Relaxed structures from a DFT study of the Pt adatom on Si-terminated I4/mmm Pt2Si(110)

They can include metastable forms and reference structures, such as a clean host or a free molecule. Learned potentials proposed many of the starting structures, and made any amorphous part.

A slab (Pt145Si96), relaxed in r2SCAN with the first 96 atoms held:
241
Lattice="20.675 4.0721 0 5.4303 20.3605 0 0 0 23" pbc="T T F"
Si 2.175 2.036 6.5
Si 6.256 2.036 6.5
Si 10.338 2.036 6.5
Si 2.445 6.108 6.5
Si 6.526 6.108 6.5
Si 10.607 6.108 6.5
Si 14.688 6.108 6.5
Si 18.77 6.108 6.5
Si 2.715 10.18 6.5
Si 6.796 10.18 6.5
Si 10.877 10.18 6.5
Si 14.958 10.18 6.5
Si 19.039 10.18 6.5
Si 7.066 14.252 6.5
Si 11.147 14.252 6.5
Si 15.228 14.252 6.5
Si 19.309 14.252 6.5
Si 7.336 18.324 6.5
Si 11.417 18.325 6.5
Si 15.498 18.324 6.5
Si 19.579 18.325 6.5
Si 23.66 18.325 6.5
Si 19.849 22.397 6.5
Si 23.93 22.397 6.5
Pt 4.216 2.036 7.894
Pt 8.297 2.036 7.894
Pt 2.31 4.072 7.894
Pt 6.391 4.072 7.894
Pt 10.472 4.072 7.894
Pt 14.554 4.072 7.894
Pt 18.634 4.072 7.894
Pt 4.486 6.108 7.894
Pt 8.567 6.108 7.894
Pt 12.648 6.108 7.894
Pt 16.729 6.108 7.894
Pt 20.81 6.108 7.894
Pt 2.58 8.144 7.894
Pt 6.661 8.144 7.894
Pt 10.742 8.144 7.894
Pt 14.823 8.144 7.894
Pt 18.904 8.144 7.894
Pt 4.756 10.18 7.894
Pt 8.837 10.18 7.894
Pt 12.918 10.18 7.894
Pt 16.999 10.18 7.894
Pt 21.08 10.18 7.894
Pt 6.931 12.216 7.894
Pt 11.012 12.216 7.894
Pt 15.093 12.216 7.894
Pt 19.174 12.216 7.894
Pt 5.026 14.252 7.894
Pt 9.107 14.252 7.894
Pt 13.188 14.252 7.894
Pt 17.269 14.252 7.894
Pt 21.35 14.252 7.894
Pt 7.201 16.288 7.894
Pt 11.282 16.288 7.894
Pt 15.363 16.288 7.894
Pt 19.444 16.288 7.894
Pt 23.525 16.288 7.894
Pt 5.295 18.324 7.894
Pt 9.376 18.324 7.894
Pt 13.457 18.325 7.894
Pt 17.538 18.325 7.894
Pt 21.619 18.325 7.894
Pt 7.471 20.36 7.894
Pt 11.552 20.36 7.894
Pt 15.633 20.36 7.894
Pt 19.714 20.36 7.894
Pt 23.795 20.36 7.894
Pt 17.808 22.397 7.894
Pt 21.889 22.397 7.894
Si 0 0 9.289
Si 4.351 4.072 9.289
Si 8.432 4.072 9.289
Si 12.513 4.072 9.289
Si 16.594 4.072 9.289
Si 4.621 8.144 9.289
Si 8.702 8.144 9.289
Si 12.783 8.144 9.289
Si 16.864 8.144 9.289
Si 20.945 8.144 9.289
Si 4.891 12.216 9.289
Si 8.972 12.216 9.289
Si 13.053 12.216 9.289
Si 17.134 12.216 9.289
Si 21.215 12.216 9.289
Si 5.16 16.288 9.289
Si 9.242 16.288 9.289
Si 13.322 16.288 9.289
Si 17.404 16.288 9.289
Si 21.485 16.288 9.289
Si 9.511 20.36 9.289
Si 13.592 20.36 9.289
Si 17.673 20.36 9.289
Si 21.754 20.36 9.289
Pt 4.196 2.024 10.749
Pt 8.29 2.031 10.743
Pt 2.314 4.069 10.745
Pt 6.385 4.064 10.742
Pt 10.476 4.078 10.744
Pt 18.635 4.059 10.657
Pt 4.487 6.108 10.743
Pt 8.576 6.114 10.742
Pt 12.65 6.111 10.737
Pt 16.716 6.11 10.657
Pt 20.839 6.121 10.715
Pt 2.581 8.145 10.743
Pt 6.667 8.15 10.742
Pt 10.754 8.159 10.743
Pt 14.824 8.156 10.749
Pt 18.919 8.172 10.715
Pt 4.762 10.185 10.742
Pt 8.849 10.187 10.742
Pt 21.077 10.184 10.745
Pt 6.938 12.228 10.742
Pt 11.016 12.22 10.742
Pt 19.161 12.197 10.749
Pt 13.182 14.246 10.742
Pt 17.253 14.238 10.745
Pt 21.341 14.247 10.742
Pt 5.041 14.263 10.743
Pt 9.11 14.256 10.742
Pt 11.276 16.284 10.742
Pt 15.356 16.276 10.742
Pt 19.439 16.281 10.743
Pt 23.531 16.297 10.742
Pt 5.307 18.325 10.749
Pt 13.444 18.318 10.742
Pt 17.536 18.323 10.742
Pt 21.626 18.328 10.744
Pt 11.537 20.346 10.745
Pt 15.631 20.358 10.742
Pt 19.715 20.366 10.747
Pt 23.798 20.362 10.737
Pt 17.814 22.397 10.747
Pt 14.545 4.063 10.759
Pt 12.93 10.186 10.751
Pt 16.991 10.175 10.761
Pt 15.086 12.197 10.751
Pt 7.208 16.301 10.751
Pt 9.356 18.319 10.751
Pt 7.465 20.353 10.761
Pt 21.88 22.389 10.759
Si 18.791 6.128 12.025
Si 14.677 6.127 12.126
Si 23.947 22.384 12.126
Si 2.143 2 12.189
Si 6.23 2.013 12.166
Si 10.342 2.044 12.166
Si 2.434 6.097 12.16
Si 6.537 6.11 12.163
Si 10.634 6.134 12.162
Si 14.98 10.147 12.193
Si 19.001 10.15 12.189
Si 2.718 10.191 12.163
Si 6.817 10.2 12.155
Si 10.901 10.195 12.157
Si 11.144 14.249 12.155
Si 15.208 14.221 12.158
Si 19.284 14.227 12.166
Si 7.082 14.275 12.157
Si 7.304 18.348 12.193
Si 11.384 18.306 12.158
Si 15.479 18.307 12.156
Si 19.587 18.328 12.166
Si 23.688 18.349 12.162
Si 19.883 22.429 12.197
Pt 18.632 4.07 13.401
Pt 16.726 6.106 13.401
Pt 4.162 1.995 13.597
Pt 8.283 2.022 13.572
Pt 2.276 4.049 13.59
Pt 6.381 4.06 13.573
Pt 10.52 4.106 13.583
Pt 4.481 6.103 13.579
Pt 8.602 6.14 13.579
Pt 12.704 6.148 13.596
Pt 20.768 6.114 13.593
Pt 2.575 8.14 13.579
Pt 18.907 8.102 13.593
Pt 6.692 8.168 13.581
Pt 10.797 8.18 13.603
Pt 21.054 10.148 13.589
Pt 4.782 10.209 13.581
Pt 8.871 10.213 13.592
Pt 12.945 10.18 13.617
Pt 6.966 12.249 13.592
Pt 11.027 12.223 13.607
Pt 15.073 12.168 13.613
Pt 19.129 12.165 13.597
Pt 13.171 14.226 13.604
Pt 17.224 14.19 13.599
Pt 21.337 14.242 13.573
Pt 5.065 14.304 13.603
Pt 9.114 14.267 13.607
Pt 7.203 16.315 13.617
Pt 11.255 16.273 13.604
Pt 15.325 16.252 13.585
Pt 19.43 16.275 13.572
Pt 23.559 16.322 13.579
Pt 9.327 18.308 13.613
Pt 13.418 18.289 13.585
Pt 17.523 18.307 13.576
Pt 21.656 18.37 13.583
Pt 11.486 20.32 13.599
Pt 15.614 20.346 13.576
Pt 19.744 20.388 13.581
Pt 23.838 20.414 13.596
Pt 17.838 22.424 13.581
Pt 14.648 4.128 13.66
Pt 14.893 8.135 13.68
Pt 16.977 10.06 13.692
Pt 5.29 18.395 13.68
Pt 7.35 20.347 13.692
Pt 21.952 22.487 13.66
Si 4.334 4.056 14.791
Si 8.447 4.077 14.761
Si 12.573 4.094 14.809
Si 4.632 8.155 14.783
Si 8.735 8.171 14.816
Si 17.109 12.138 14.844
Si 4.92 12.248 14.816
Si 21.198 12.2 14.791
Si 13.298 16.266 14.846
Si 17.383 16.254 14.785
Si 21.491 16.303 14.76
Si 9.432 20.341 14.844
Si 13.557 20.343 14.786
Si 17.677 20.364 14.771
Si 21.78 20.419 14.81
Si 16.725 4.194 14.936
Si 20.934 8.134 14.89
Si 12.834 8.154 14.87
Si 8.99 12.234 14.862
Si 13.049 12.208 14.887
Si 5.174 16.339 14.87
Si 9.233 16.285 14.887
Si 20.428 4.219 15.026
Si 16.994 7.887 15.026
Pt 18.404 5.766 15.53

A slab (Pt145Si96), relaxed in r2SCAN with the first 96 atoms held:
241
Lattice="20.675 4.0721 0 5.4303 20.3605 0 0 0 23" pbc="T T F"
Si 2.175 2.036 6.5
Si 6.256 2.036 6.5
Si 10.338 2.036 6.5
Si 2.445 6.108 6.5
Si 6.526 6.108 6.5
Si 10.607 6.108 6.5
Si 14.688 6.108 6.5
Si 18.77 6.108 6.5
Si 2.715 10.18 6.5
Si 6.796 10.18 6.5
Si 10.877 10.18 6.5
Si 14.958 10.18 6.5
Si 19.039 10.18 6.5
Si 7.066 14.252 6.5
Si 11.147 14.252 6.5
Si 15.228 14.252 6.5
Si 19.309 14.252 6.5
Si 7.336 18.324 6.5
Si 11.417 18.325 6.5
Si 15.498 18.324 6.5
Si 19.579 18.325 6.5
Si 23.66 18.325 6.5
Si 19.849 22.397 6.5
Si 23.93 22.397 6.5
Pt 4.216 2.036 7.894
Pt 8.297 2.036 7.894
Pt 2.31 4.072 7.894
Pt 6.391 4.072 7.894
Pt 10.472 4.072 7.894
Pt 14.554 4.072 7.894
Pt 18.634 4.072 7.894
Pt 4.486 6.108 7.894
Pt 8.567 6.108 7.894
Pt 12.648 6.108 7.894
Pt 16.729 6.108 7.894
Pt 20.81 6.108 7.894
Pt 2.58 8.144 7.894
Pt 6.661 8.144 7.894
Pt 10.742 8.144 7.894
Pt 14.823 8.144 7.894
Pt 18.904 8.144 7.894
Pt 4.756 10.18 7.894
Pt 8.837 10.18 7.894
Pt 12.918 10.18 7.894
Pt 16.999 10.18 7.894
Pt 21.08 10.18 7.894
Pt 6.931 12.216 7.894
Pt 11.012 12.216 7.894
Pt 15.093 12.216 7.894
Pt 19.174 12.216 7.894
Pt 5.026 14.252 7.894
Pt 9.107 14.252 7.894
Pt 13.188 14.252 7.894
Pt 17.269 14.252 7.894
Pt 21.35 14.252 7.894
Pt 7.201 16.288 7.894
Pt 11.282 16.288 7.894
Pt 15.363 16.288 7.894
Pt 19.444 16.288 7.894
Pt 23.525 16.288 7.894
Pt 5.295 18.324 7.894
Pt 9.376 18.324 7.894
Pt 13.457 18.325 7.894
Pt 17.538 18.325 7.894
Pt 21.619 18.325 7.894
Pt 7.471 20.36 7.894
Pt 11.552 20.36 7.894
Pt 15.633 20.36 7.894
Pt 19.714 20.36 7.894
Pt 23.795 20.36 7.894
Pt 17.808 22.397 7.894
Pt 21.889 22.397 7.894
Si 0 0 9.289
Si 4.351 4.072 9.289
Si 8.432 4.072 9.289
Si 12.513 4.072 9.289
Si 16.594 4.072 9.289
Si 4.621 8.144 9.289
Si 8.702 8.144 9.289
Si 12.783 8.144 9.289
Si 16.864 8.144 9.289
Si 20.945 8.144 9.289
Si 4.891 12.216 9.289
Si 8.972 12.216 9.289
Si 13.053 12.216 9.289
Si 17.134 12.216 9.289
Si 21.215 12.216 9.289
Si 5.16 16.288 9.289
Si 9.242 16.288 9.289
Si 13.322 16.288 9.289
Si 17.404 16.288 9.289
Si 21.485 16.288 9.289
Si 9.511 20.36 9.289
Si 13.592 20.36 9.289
Si 17.673 20.36 9.289
Si 21.754 20.36 9.289
Pt 4.244 2.049 10.738
Pt 8.308 2.044 10.743
Pt 14.523 4.031 10.73
Pt 18.614 4.033 10.738
Pt 2.327 4.107 10.743
Pt 6.407 4.09 10.741
Pt 10.466 4.065 10.74
Pt 4.54 6.136 10.726
Pt 8.569 6.109 10.735
Pt 12.617 6.094 10.731
Pt 16.688 6.091 10.738
Pt 10.734 8.13 10.741
Pt 14.821 8.137 10.749
Pt 2.612 8.196 10.726
Pt 6.678 8.161 10.739
Pt 4.774 10.195 10.739
Pt 8.834 10.178 10.743
Pt 21.116 10.194 10.742
Pt 6.929 12.213 10.743
Pt 11.006 12.199 10.741
Pt 15.106 12.208 10.735
Pt 19.189 12.244 10.737
Pt 5.012 14.246 10.741
Pt 9.089 14.247 10.741
Pt 13.188 14.249 10.729
Pt 17.286 14.263 10.744
Pt 21.369 14.267 10.741
Pt 11.279 16.289 10.729
Pt 15.372 16.3 10.742
Pt 19.453 16.299 10.743
Pt 23.526 16.291 10.735
Pt 5.289 18.323 10.749
Pt 9.369 18.338 10.735
Pt 13.47 18.333 10.742
Pt 17.547 18.326 10.745
Pt 21.613 18.319 10.74
Pt 19.7 20.343 10.738
Pt 23.779 20.331 10.731
Pt 11.564 20.378 10.744
Pt 15.635 20.368 10.745
Pt 17.79 22.383 10.738
Pt 21.847 22.369 10.73
Pt 20.8 6.105 10.809
Pt 18.901 8.135 10.81
Pt 12.922 10.173 10.759
Pt 17.002 10.173 10.814
Pt 7.195 16.294 10.76
Pt 7.463 20.365 10.813
Si 2.22 2.087 12.089
Si 14.592 6.02 12.132
Si 18.709 6.052 12.08
Si 2.573 6.227 12.115
Si 19.093 10.222 12.088
Si 23.836 22.306 12.132
Si 19.799 22.35 12.148
Si 10.347 2.043 12.158
Si 6.302 2.084 12.174
Si 6.574 6.141 12.152
Si 10.577 6.088 12.15
Si 10.862 10.134 12.159
Si 14.955 10.14 12.209
Si 2.752 10.226 12.152
Si 6.789 10.173 12.152
Si 7.02 14.241 12.159
Si 11.114 14.222 12.162
Si 15.252 14.279 12.166
Si 19.36 14.294 12.174
Si 7.297 18.325 12.209
Si 11.446 18.346 12.166
Si 19.587 18.333 12.157
Si 23.639 18.296 12.15
Si 15.531 18.355 12.159
Pt 14.991 12.269 13.534
Pt 13.164 14.28 13.537
Pt 11.309 16.263 13.536
Pt 9.424 18.219 13.535
Pt 8.347 2.089 13.616
Pt 4.295 2.216 13.59
Pt 18.385 3.892 13.587
Pt 14.44 3.966 13.621
Pt 6.476 4.145 13.618
Pt 10.465 4.063 13.628
Pt 2.568 4.334 13.608
Pt 16.532 5.87 13.586
Pt 12.55 6.015 13.623
Pt 8.577 6.11 13.634
Pt 4.614 6.228 13.632
Pt 14.638 7.931 13.608
Pt 10.68 8.098 13.614
Pt 6.679 8.16 13.633
Pt 2.708 8.264 13.632
Pt 8.782 10.121 13.611
Pt 12.865 10.099 13.616
Pt 4.773 10.197 13.633
Pt 21.359 10.42 13.608
Pt 10.921 12.139 13.579
Pt 6.869 12.166 13.611
Pt 19.359 12.282 13.589
Pt 4.976 14.193 13.614
Pt 9.024 14.167 13.579
Pt 17.345 14.259 13.595
Pt 21.428 14.331 13.617
Pt 7.118 16.241 13.617
Pt 15.438 16.334 13.582
Pt 19.5 16.335 13.615
Pt 23.528 16.299 13.634
Pt 5.071 18.153 13.608
Pt 21.61 18.318 13.628
Pt 13.508 18.396 13.582
Pt 17.58 18.366 13.62
Pt 19.695 20.341 13.636
Pt 23.697 20.269 13.623
Pt 11.563 20.435 13.595
Pt 15.677 20.398 13.62
Pt 21.776 22.29 13.621
Pt 17.787 22.379 13.636
Pt 1.366 1.98 14.29
Pt 18.932 9.373 14.287
Pt 16.261 9.999 14.252
Pt 7.242 19.634 14.255
Pt 19.261 6.566 14.359
Si 20.997 8.192 14.443
Si 20.43 4.342 14.516
Si 17.118 7.881 14.515
Si 17.232 12.051 14.487
Si 9.353 20.47 14.488
Si 12.98 12.233 14.748
Si 9.254 16.215 14.748
Si 13.348 16.311 14.742
Si 17.454 16.296 14.84
Si 13.603 20.409 14.841
Si 8.461 4.09 14.941
Si 8.688 8.127 14.936
Si 12.694 8.066 14.894
Si 4.873 12.204 14.935
Si 8.91 12.159 14.86
Si 5.077 16.205 14.894
Si 21.505 16.317 14.94
Si 17.677 20.364 14.932
Si 16.416 3.906 15.008
Si 12.457 4.026 14.963
Si 4.503 4.206 14.981
Si 4.689 8.208 14.983
Si 21.358 12.359 14.98
Si 21.705 20.308 14.963
